Relaxed surfaces of Ga2SrO4 (Ama2)

Miller indices refer to the conventional cell with roughly a = 8.4 Å, b = 9.2 Å, c = 5.2 Å. A slab's termination, or an adsorbate's site, needn't be the most stable one. Unless it was free, the lattice is the bulk crystal's, which may come from another functional.

A (010) slab (12 Ga, 24 O and 6 Sr atoms), relaxed in r2SCAN with the first 14 atoms held:
42
Lattice="5.3178 0 0 0 8.5887 0 0 0 27.3851" pbc="T T F"
Ga 2.61 4.744 12.242
O 4.44 4.761 12.191
Ga 2.61 8.139 12.242
O 4.44 8.122 12.191
O 1.994 6.442 12.626
O 4.653 2.147 13.174
Ga 5.269 0.45 13.558
O 1.781 0.467 13.609
O 1.781 3.827 13.609
Ga 5.269 3.844 13.558
O 4.454 0 15.146
Sr 2.829 2.147 15.098
O 4.454 4.294 15.146
Sr 2.829 6.442 15.194
O 2.098 0.133 7.587
O 2.098 4.161 7.587
Ga 0.515 4.772 8.003
Ga 0.515 8.111 8.003
O 5.231 6.442 8.065
O 4.731 0.413 9.089
O 4.731 3.881 9.089
Ga 2.903 0.518 9.181
Ga 2.903 3.776 9.181
O 2.669 2.147 9.968
O 1.95 4.668 10.507
O 1.95 8.215 10.507
Sr 0.193 2.147 10.683
Sr 0.167 6.442 10.78
Ga 5.239 4.728 16.743
Ga 5.239 8.155 16.743
O 1.754 4.889 16.826
O 1.754 7.994 16.826
O 4.628 6.442 17.116
O 2.003 2.147 17.521
Ga 2.607 0.482 18.122
O 4.438 0.52 18.083
Ga 2.607 3.812 18.122
O 4.438 3.774 18.083
Sr 1.019 6.442 19.111
Sr 0.361 2.147 19.472
O 1.782 0.073 19.675
O 1.782 4.221 19.675

A (011) slab (12 Ga, 24 O and 6 Sr atoms), relaxed in r2SCAN with the first 14 atoms held:
42
Lattice="5.2194 0 0 0 8.5887 0 0 0 27.5798" pbc="T T F"
O 3.125 0.467 12.276
O 3.125 3.827 12.276
Sr 1.309 2.147 12.419
Sr 1.227 6.442 12.37
O 3.862 6.442 12.961
Ga 3.878 4.744 13.687
Ga 3.878 8.139 13.687
O 0.44 0 13.794
O 0.44 4.294 13.794
O 2.035 2.147 14.969
Ga 1.391 0.45 15.304
Ga 1.391 3.844 15.304
O 2.99 4.761 15.286
O 2.99 8.122 15.286
O 0.249 0.01 7.825
O 0.249 4.285 7.825
Sr 4.357 2.147 7.956
Sr 4.328 6.442 8.268
O 2.024 6.442 8.946
Ga 1.402 4.696 9.145
Ga 1.402 8.187 9.145
O 2.943 0.536 9.308
O 2.943 3.759 9.308
O 4.963 2.147 10.543
Ga 4.102 0.511 10.705
Ga 4.102 3.784 10.705
O 0.326 4.904 10.698
O 0.326 7.979 10.698
Sr 3.84 2.147 16.648
O 0.459 0.462 16.893
O 0.459 3.832 16.893
Sr 3.812 6.442 16.882
O 1.275 6.442 17.681
Ga 1.269 4.712 18.314
Ga 1.269 8.171 18.314
O 3.06 0.079 18.366
O 3.06 4.215 18.366
Ga 4.055 0.62 19.773
Ga 4.055 3.675 19.773
O 0.408 4.441 19.886
O 0.408 8.442 19.886
O 3.576 2.147 20.526

A (211) slab (16 Ga, 32 O and 8 Sr atoms), relaxed in r2SCAN with the first 22 atoms held:
56
Lattice="5.2194 0 0 0.1987 12.5509 0 0 0 27.308" pbc="T T F"
O 3.149 3.879 11.593
O 0.639 10.154 11.593
Ga 4.077 10.54 11.848
Sr 1.227 0.11 12.185
Sr 4.018 6.35 12.218
O 0.479 2.471 12.274
Ga 1.589 8.745 12.298
O 4.06 12.231 12.588
Ga 4.1 3.085 12.954
O 3.188 9.385 12.955
O 0.614 7.605 13.345
O 3.125 1.968 14.026
O 4.744 4.491 13.963
Ga 3.878 0.312 14.323
O 0.44 0.542 14.724
O 3.149 6.817 14.724
Ga 1.368 7.203 14.979
Sr 1.309 3.013 15.349
Sr 3.936 9.325 15.316
Ga 4.1 5.408 15.429
O 3.188 11.685 15.405
O 1.351 8.894 15.72
O 3.141 8.759 7.754
O 0.605 12.129 8.059
Ga 3.839 7.369 8.477
O 3.063 1.078 8.675
Sr 1.438 9.836 8.843
Ga 1.274 1.039 8.903
O 0.344 7.489 8.944
O 3.017 5.802 8.991
Sr 3.885 3.432 9.177
Ga 4.362 12.284 9.238
O 1.231 2.959 9.29
Ga 1.49 6.429 9.862
O 3.4 10.985 10.16
O 0.117 0.697 10.313
O 0.547 5.202 10.859
O 2.323 7.67 10.974
Ga 1.343 3.557 11.073
Ga 1.62 12.352 16.118
O 0.347 6.236 16.192
O 2.932 4.483 16.51
O 2.094 1.223 17.142
O 0.932 11.118 17.361
Ga 1.492 9.355 17.479
O 0.194 3.488 17.635
O 3.339 9.14 17.837
Ga 3.743 3.935 18.079
Ga 4.236 7.659 18.343
Sr 4.066 12.196 18.281
Sr 1.33 5.588 18.372
Ga 1.2 2.127 18.56
O 0.734 8.12 18.622
O 3.868 5.955 18.725
O 2.449 3.371 19.176
O 0.062 1.025 19.316
